Relaxed structures from a DFT study of HfBr4 adsorbed on 4H-SiC(0001), with one OH on each top Si atom

They can include metastable forms and reference structures, such as a clean host or a free molecule. Learned potentials proposed many of the starting structures, and made any amorphous part.

A slab (Br4C48H24HfO12Si48), relaxed in r2SCAN+rVV10 with the first 36 atoms held:
137
Lattice="10.6518 0 0 -5.3259 9.2248 0 0 0 32" pbc="T T F"
H 0 0 5
H 5.326 0 5
H 2.663 1.538 5
H 7.989 1.538 5
H 0 3.075 5
H 5.326 3.075 5
H -2.663 4.613 5
H 2.663 4.613 5
H 0 6.15 5
H 5.326 6.15 5
H -2.663 7.688 5
H 2.663 7.688 5
C 0 0 6.098
C 5.326 0 6.098
C 2.663 1.537 6.098
C 7.989 1.537 6.098
C 0 3.075 6.098
C 5.326 3.075 6.098
C -2.663 4.612 6.098
C 2.663 4.612 6.098
C 0 6.15 6.098
C 5.326 6.15 6.098
C -2.663 7.687 6.098
C 2.663 7.687 6.098
Si 3.551 0 6.729
Si 8.877 0 6.729
Si 0.888 1.537 6.729
Si 6.213 1.537 6.729
Si -1.775 3.075 6.729
Si 3.551 3.075 6.729
Si 0.888 4.612 6.729
Si 6.213 4.612 6.729
Si -1.775 6.15 6.729
Si 3.551 6.15 6.729
Si -4.438 7.687 6.729
Si 0.888 7.687 6.729
C 3.551 -0.001 8.615
C 8.877 -0.001 8.618
C 0.887 1.537 8.618
C 6.215 1.538 8.616
C -1.775 3.075 8.617
C 3.55 3.074 8.616
C 0.887 4.61 8.617
C 6.214 4.614 8.617
C 3.551 6.149 8.616
C -1.775 6.151 8.616
C -4.44 7.689 8.618
C 0.889 7.686 8.617
Si 5.326 0 9.243
Si 2.663 1.535 9.245
Si 7.991 1.536 9.245
Si -0.001 3.073 9.25
Si 5.325 3.075 9.241
Si -2.661 4.614 9.243
Si 2.663 4.613 9.245
Si 0.001 6.148 9.245
Si 5.325 6.152 9.246
Si -2.665 7.688 9.245
Si 2.664 7.686 9.247
Si -0.001 0.002 9.252
C -0.002 0.004 11.14
C 5.326 0 11.124
C 2.664 1.534 11.126
C 7.991 1.536 11.129
C -0.001 3.072 11.136
C 5.325 3.076 11.122
C -2.659 4.613 11.127
C 2.664 4.613 11.127
C 0.002 6.149 11.127
C 5.325 6.153 11.129
C -2.666 7.687 11.125
C 2.664 7.686 11.13
Si 7.101 3.074 11.742
Si 1.775 -0.001 11.771
Si 4.438 1.538 11.757
Si 9.762 1.539 11.785
Si 1.779 3.071 11.761
Si -0.882 4.614 11.769
Si 4.438 4.615 11.759
Si -3.551 6.15 11.759
Si 1.776 6.149 11.768
Si -0.89 7.685 11.755
Si 4.438 7.689 11.772
Si 1.775 9.222 11.759
C 4.444 1.544 13.65
C 1.784 3.067 13.637
C 7.101 3.074 13.63
C -0.891 7.688 13.632
C 1.773 9.219 13.648
C 9.752 1.54 13.699
C -0.879 4.615 13.668
C 4.443 4.613 13.651
C 1.779 6.145 13.663
C 7.102 6.142 13.651
C 4.439 7.687 13.663
C -3.549 9.221 13.665
Si 5.336 3.079 14.231
Si 7.993 4.599 14.216
Si 2.675 1.534 14.271
Si 7.96 1.54 14.254
Si 0.028 3.077 14.292
Si 2.67 4.6 14.26
Si 5.331 6.148 14.28
Si 0.007 6.168 14.277
Si -2.652 7.677 14.264
Si 2.67 7.686 14.271
Si -5.317 9.217 14.294
Si -0.006 9.22 14.252
O 2.857 1.512 15.904
O 7.785 1.666 15.923
O 0.306 3.116 15.895
O 5.456 3.108 15.915
O 7.966 4.412 15.891
O 2.844 4.583 15.892
O 0.109 6.214 15.917
O 5.5 6.156 15.905
O -2.482 7.567 15.896
O 2.785 7.779 15.917
O -5.16 9.211 15.927
O 0.102 9.174 15.876
H 4.719 0.321 16.418
H 7.596 0.831 16.39
H 2.047 1.466 16.43
H 4.616 3.325 16.38
H 2.062 4.335 16.407
H -2.387 5.174 16.45
H -0.562 6.739 16.379
H -3.275 7.448 16.441
H 1.998 7.512 16.414
H 4.775 5.918 16.502
H 4.748 8.927 16.472
H -0.349 2.975 16.616
Hf 7.006 3.268 17.596
Br -1.3 2.505 18.493
Br 4.797 4.189 18.625
Br -2.775 5.575 18.59
Br 6.249 1.066 18.659

A slab (Br4C48H24HfO12Si48), relaxed in r2SCAN+rVV10 with the first 36 atoms held:
137
Lattice="10.6518 0 0 -5.3259 9.2248 0 0 0 32" pbc="T T F"
H 0 0 5
H 5.326 0 5
H 2.663 1.538 5
H 7.989 1.538 5
H 0 3.075 5
H 5.326 3.075 5
H -2.663 4.613 5
H 2.663 4.613 5
H 0 6.15 5
H 5.326 6.15 5
H -2.663 7.688 5
H 2.663 7.688 5
C 0 0 6.098
C 5.326 0 6.098
C 2.663 1.537 6.098
C 7.989 1.537 6.098
C 0 3.075 6.098
C 5.326 3.075 6.098
C -2.663 4.612 6.098
C 2.663 4.612 6.098
C 0 6.15 6.098
C 5.326 6.15 6.098
C -2.663 7.687 6.098
C 2.663 7.687 6.098
Si 3.551 0 6.729
Si 8.877 0 6.729
Si 0.888 1.537 6.729
Si 6.213 1.537 6.729
Si -1.775 3.075 6.729
Si 3.551 3.075 6.729
Si 0.888 4.612 6.729
Si 6.213 4.612 6.729
Si -1.775 6.15 6.729
Si 3.551 6.15 6.729
Si -4.438 7.687 6.729
Si 0.888 7.687 6.729
C 3.55 0 8.619
C 8.878 0 8.616
C 0.887 1.537 8.618
C 6.214 1.536 8.615
C -1.774 3.076 8.617
C 3.549 3.074 8.615
C 0.887 4.612 8.617
C 6.213 4.613 8.615
C 3.551 6.149 8.619
C -1.775 6.152 8.616
C -4.437 7.687 8.618
C 0.889 7.687 8.616
Si 2.661 1.538 9.248
Si 7.99 1.537 9.242
Si 0.001 3.075 9.248
Si 5.324 3.075 9.242
Si -2.663 4.615 9.242
Si 2.661 4.61 9.247
Si 0 6.151 9.246
Si 5.328 6.15 9.248
Si 2.665 7.688 9.247
Si -5.325 9.223 9.248
Si 0.001 9.223 9.246
Si -2.662 7.687 9.25
C 2.66 1.539 11.131
C 7.99 1.538 11.123
C 0 3.075 11.137
C 5.323 3.074 11.12
C -2.663 4.615 11.123
C 2.66 4.61 11.13
C 5.329 6.15 11.132
C 0 6.152 11.129
C -2.661 7.687 11.136
C 2.667 7.69 11.129
C -5.324 9.223 11.132
C 0.003 9.222 11.128
Si 7.098 3.078 11.746
Si 1.778 0 11.773
Si 7.104 0.002 11.762
Si 4.437 1.533 11.756
Si 9.763 1.532 11.759
Si 1.776 3.074 11.777
Si -0.891 4.619 11.759
Si 4.436 4.613 11.759
Si -3.548 6.149 11.772
Si 1.778 6.153 11.761
Si -0.885 7.688 11.774
Si 4.442 7.685 11.773
C 4.439 1.529 13.634
C 7.097 3.079 13.628
C 4.436 4.611 13.64
C 1.783 6.16 13.64
C 7.114 0.01 13.658
C 9.763 1.531 13.656
C 1.773 3.075 13.692
C -0.891 4.62 13.654
C -3.539 6.144 13.673
C -0.877 7.688 13.67
C 4.45 7.68 13.666
C -3.545 9.223 13.66
Si 7.99 1.556 14.231
Si -0.015 3.078 14.219
Si 5.318 3.069 14.241
Si 5.343 0.006 14.268
Si 2.683 1.524 14.284
Si 2.676 4.634 14.273
Si 7.991 4.599 14.258
Si 5.339 6.134 14.278
Si 0.025 6.155 14.277
Si -2.646 7.689 14.287
Si 2.681 7.692 14.272
Si -5.308 9.213 14.287
O 0.218 0.013 15.909
O 5.55 0.03 15.906
O 2.913 1.518 15.908
O 8.046 1.658 15.92
O -0.177 3.094 15.894
O 5.429 3.061 15.862
O -2.577 4.475 15.935
O 2.795 4.678 15.913
O 0.269 6.122 15.893
O 5.514 6.088 15.914
O -2.495 7.673 15.919
O 2.824 7.728 15.904
H 7.242 1.294 16.342
H 4.742 0.071 16.437
H 4.626 2.913 16.378
H 7.273 4.795 16.391
H 2.057 5.103 16.377
H 4.721 5.876 16.424
H -3.311 7.753 16.432
H 2.013 7.842 16.418
H 0.632 3.017 16.491
H 4.808 9.14 16.54
H 2.191 1.477 16.559
H -0.439 6.033 16.561
Hf -1.598 2.93 17.6
Br 1.045 2.594 18.443
Br 8.985 0.561 18.616
Br 6.754 3.202 18.637
Br -1.118 5.248 18.628

A slab (Br4C48H24HfO12Si48), relaxed in r2SCAN+rVV10 with the first 36 atoms held:
137
Lattice="10.6518 0 0 -5.3259 9.2248 0 0 0 32" pbc="T T F"
H 0 0 5
H 5.326 0 5
H 2.663 1.538 5
H 7.989 1.538 5
H 0 3.075 5
H 5.326 3.075 5
H -2.663 4.613 5
H 2.663 4.613 5
H 0 6.15 5
H 5.326 6.15 5
H -2.663 7.688 5
H 2.663 7.688 5
C 0 0 6.098
C 5.326 0 6.098
C 2.663 1.537 6.098
C 7.989 1.537 6.098
C 0 3.075 6.098
C 5.326 3.075 6.098
C -2.663 4.612 6.098
C 2.663 4.612 6.098
C 0 6.15 6.098
C 5.326 6.15 6.098
C -2.663 7.687 6.098
C 2.663 7.687 6.098
Si 3.551 0 6.729
Si 8.877 0 6.729
Si 0.888 1.537 6.729
Si 6.213 1.537 6.729
Si -1.775 3.075 6.729
Si 3.551 3.075 6.729
Si 0.888 4.612 6.729
Si 6.213 4.612 6.729
Si -1.775 6.15 6.729
Si 3.551 6.15 6.729
Si -4.438 7.687 6.729
Si 0.888 7.687 6.729
C 3.551 0.001 8.617
C 8.877 0.001 8.617
C 0.888 1.536 8.617
C 6.213 1.536 8.617
C -1.775 3.076 8.617
C 3.551 3.076 8.617
C 0.888 4.611 8.617
C 6.214 4.611 8.617
C -1.775 6.151 8.617
C 3.551 6.151 8.617
C -4.438 7.686 8.617
C 0.888 7.686 8.617
Si 2.663 1.539 9.246
Si 7.989 1.539 9.246
Si 0 3.074 9.246
Si 5.326 3.073 9.246
Si -2.663 4.614 9.246
Si 2.663 4.614 9.246
Si 0 6.148 9.247
Si 5.326 6.148 9.246
Si -2.663 7.689 9.246
Si 2.663 7.689 9.246
Si -5.326 9.223 9.245
Si 0 9.223 9.246
C 2.663 1.542 11.129
C 7.989 1.542 11.129
C 0 3.071 11.13
C 5.326 3.07 11.129
C -2.663 4.617 11.13
C 2.663 4.617 11.128
C -0.001 6.145 11.131
C 5.326 6.146 11.129
C -2.663 7.692 11.13
C 2.662 7.692 11.129
C 0 9.22 11.13
C 5.326 9.22 11.128
Si 1.775 0.007 11.764
Si 7.101 0.007 11.764
Si 4.438 1.531 11.764
Si 9.764 1.531 11.762
Si 1.776 3.082 11.763
Si 7.101 3.082 11.765
Si -0.889 4.606 11.767
Si 4.438 4.606 11.763
Si -3.55 6.156 11.764
Si 1.775 6.156 11.764
Si -0.887 7.681 11.765
Si 4.438 7.681 11.763
C 1.78 0.017 13.656
C 7.106 0.018 13.657
C 4.443 1.52 13.656
C 9.77 1.52 13.652
C 1.782 3.092 13.654
C 7.106 3.092 13.657
C -0.884 4.595 13.662
C 4.442 4.596 13.653
C -3.546 6.167 13.656
C 1.78 6.167 13.656
C -0.882 7.671 13.657
C 4.442 7.671 13.654
Si 2.675 1.557 14.265
Si 8.003 1.558 14.263
Si 0.013 3.053 14.261
Si 5.336 3.056 14.265
Si -2.654 4.631 14.27
Si 2.675 4.632 14.265
Si 0.012 6.131 14.267
Si 5.335 6.131 14.259
Si -2.651 7.708 14.264
Si 2.675 7.707 14.265
Si -5.314 9.205 14.264
Si 0.012 9.207 14.267
O 2.776 1.633 15.914
O 8.123 1.634 15.909
O 0.124 2.968 15.907
O 5.434 2.988 15.912
O -2.578 4.715 15.924
O 2.776 4.708 15.914
O 0.124 6.06 15.915
O 5.437 6.058 15.907
O -2.545 7.784 15.913
O 2.779 7.783 15.914
O -5.212 9.127 15.913
O 0.118 9.133 15.916
H 1.978 2.002 16.323
H 7.331 1.988 16.343
H -0.667 2.591 16.325
H 4.639 2.619 16.328
H 1.98 5.082 16.323
H 7.282 5.135 16.3
H -0.668 5.703 16.345
H 4.648 5.68 16.325
H -3.342 8.149 16.328
H 1.98 8.148 16.326
H -0.681 8.771 16.33
H 4.64 8.762 16.323
Br -0.323 4.241 19
Br 6.861 6.27 18.986
Br 6.819 2.244 19.081
Hf 8.012 4.265 19.788
Br 8.033 4.318 22.231
